Relaxed structures: HfPd6Al

One point defect at a time was put into HfPd6Al: Al vacancy; Pd vacancy (next to 2 Al, 2 Hf and 8 Pd). The perfect cell has 32 atoms. Its lattice was held, and the atoms relaxed.

HfPd6Al (P4/mmm), relaxed in r2SCAN+SOC:
{"group": "P4/mmm", "cell": {"a": 3.946, "c": 7.782}, "sites": [["Al", "1b", 0, 0, 0.5], ["Hf", "1a", 0, 0, 0], ["Pd", "1c", 0.5, 0.5, 0], ["Pd", "1d", 0.5, 0.5, 0.5], ["Pd", "4i", 0, 0.5, 0.2561]]}

A neutral Al vacancy in HfPd6Al (P4/mmm), 32-atom cell, relaxed in r2SCAN:
{"group": "I4/mmm", "cell": {"a": 7.892, "c": 15.571}, "sites": [["Al", "2b", 0, 0, 0.5], ["Al", "4c", 0, 0.5, 0], ["Hf", "4d", 0, 0.5, 0.25], ["Hf", "4e", 0, 0, 0.2473], ["Pd", "8f", 0.25, 0.25, 0.25], ["Pd", "8h", 0.2426, 0.2426, 0.5], ["Pd", "16n", 0, 0.2493, 0.3762], ["Pd", "16n", 0, 0.2513, 0.1207]]}

A neutral Al vacancy in HfPd6Al (P4/mmm), 32-atom cell, relaxed in PBEsol:
{"group": "I4/mmm", "cell": {"a": 7.842, "c": 15.493}, "sites": [["Al", "2b", 0, 0, 0.5], ["Al", "4c", 0, 0.5, 0], ["Hf", "4d", 0, 0.5, 0.25], ["Hf", "4e", 0, 0, 0.2472], ["Pd", "8f", 0.25, 0.25, 0.25], ["Pd", "8h", 0.2443, 0.2443, 0.5], ["Pd", "16n", 0, 0.2495, 0.3765], ["Pd", "16n", 0, 0.2507, 0.1206]]}

A neutral Al vacancy in HfPd6Al (P4/mmm), 32-atom cell, relaxed in r2SCAN+SOC:
{"group": "I4/mmm", "cell": {"a": 7.891, "c": 15.564}, "sites": [["Al", "2b", 0, 0, 0.5], ["Al", "4c", 0, 0.5, 0], ["Hf", "4d", 0, 0.5, 0.25], ["Hf", "4e", 0, 0, 0.2473], ["Pd", "8f", 0.25, 0.25, 0.25], ["Pd", "8h", 0.2426, 0.2426, 0.5], ["Pd", "16n", 0, 0.2493, 0.3762], ["Pd", "16n", 0, 0.2514, 0.1207]]}

A neutral Pd vacancy (next to 2 Al, 2 Hf and 8 Pd) in HfPd6Al (P4/mmm), 32-atom cell, relaxed in r2SCAN:
{"group": "Imm2", "cell": {"a": 7.892, "b": 7.892, "c": 15.571}, "sites": [["Al", "4c", 0.2467, 0, 0.0003], ["Al", "4c", 0.2499, 0.5, 0.9999], ["Hf", "4c", 0.2485, 0.5, 0.2509], ["Hf", "4c", 0.2491, 0, 0.2506], ["Pd", "2a", 0, 0, 0.1252], ["Pd", "2a", 0, 0, 0.6284], ["Pd", "2a", 0, 0, 0.8748], ["Pd", "2b", 0, 0.5, 0.1206], ["Pd", "2b", 0, 0.5, 0.385], ["Pd", "2b", 0, 0.5, 0.6135], ["Pd", "2b", 0, 0.5, 0.8807], ["Pd", "4d", 0, 0.2214, 0.4958], ["Pd", "4d", 0, 0.2438, 0.9997], ["Pd", "4d", 0, 0.2486, 0.2519], ["Pd", "4d", 0, 0.2565, 0.7497], ["Pd", "8e", 0.2483, 0.2454, 0.3775], ["Pd", "8e", 0.2495, 0.2498, 0.6216]]}

A neutral Pd vacancy (next to 2 Al, 2 Hf and 8 Pd) in HfPd6Al (P4/mmm), 32-atom cell, relaxed in PBEsol:
{"group": "Imm2", "cell": {"a": 7.842, "b": 7.842, "c": 15.493}, "sites": [["Al", "4c", 0.2484, 0.5, 0.0001], ["Al", "4c", 0.2489, 0.5, 0.4994], ["Hf", "4c", 0.2482, 0.5, 0.2512], ["Hf", "4c", 0.249, 0, 0.2506], ["Pd", "2a", 0, 0, 0.1206], ["Pd", "2a", 0, 0, 0.3828], ["Pd", "2a", 0, 0, 0.6168], ["Pd", "2a", 0, 0, 0.8801], ["Pd", "2b", 0, 0.5, 0.1249], ["Pd", "2b", 0, 0.5, 0.6265], ["Pd", "2b", 0, 0.5, 0.8753], ["Pd", "4d", 0, 0.2451, 0.7499], ["Pd", "4d", 0, 0.2512, 0.2515], ["Pd", "4d", 0, 0.2553, 0.9997], ["Pd", "4d", 0, 0.2715, 0.4965], ["Pd", "8e", 0.2482, 0.2542, 0.3776], ["Pd", "8e", 0.2497, 0.25, 0.6218]]}

A neutral Pd vacancy (next to 2 Al, 2 Hf and 8 Pd) in HfPd6Al (P4/mmm), 32-atom cell, relaxed in r2SCAN+SOC:
{"group": "Imm2", "cell": {"a": 7.891, "b": 7.891, "c": 15.564}, "sites": [["Al", "4c", 0.2463, 0, 0.0002], ["Al", "4c", 0.2497, 0.5, 0.9999], ["Hf", "4c", 0.2484, 0.5, 0.251], ["Hf", "4c", 0.2492, 0, 0.2506], ["Pd", "2a", 0, 0, 0.1255], ["Pd", "2a", 0, 0, 0.6286], ["Pd", "2a", 0, 0, 0.8745], ["Pd", "2b", 0, 0.5, 0.1206], ["Pd", "2b", 0, 0.5, 0.3852], ["Pd", "2b", 0, 0.5, 0.6129], ["Pd", "2b", 0, 0.5, 0.8809], ["Pd", "4d", 0, 0.2206, 0.4957], ["Pd", "4d", 0, 0.2433, 0.9997], ["Pd", "4d", 0, 0.2487, 0.2519], ["Pd", "4d", 0, 0.2569, 0.7497], ["Pd", "8e", 0.2484, 0.2455, 0.3775], ["Pd", "8e", 0.2495, 0.2498, 0.6216]]}
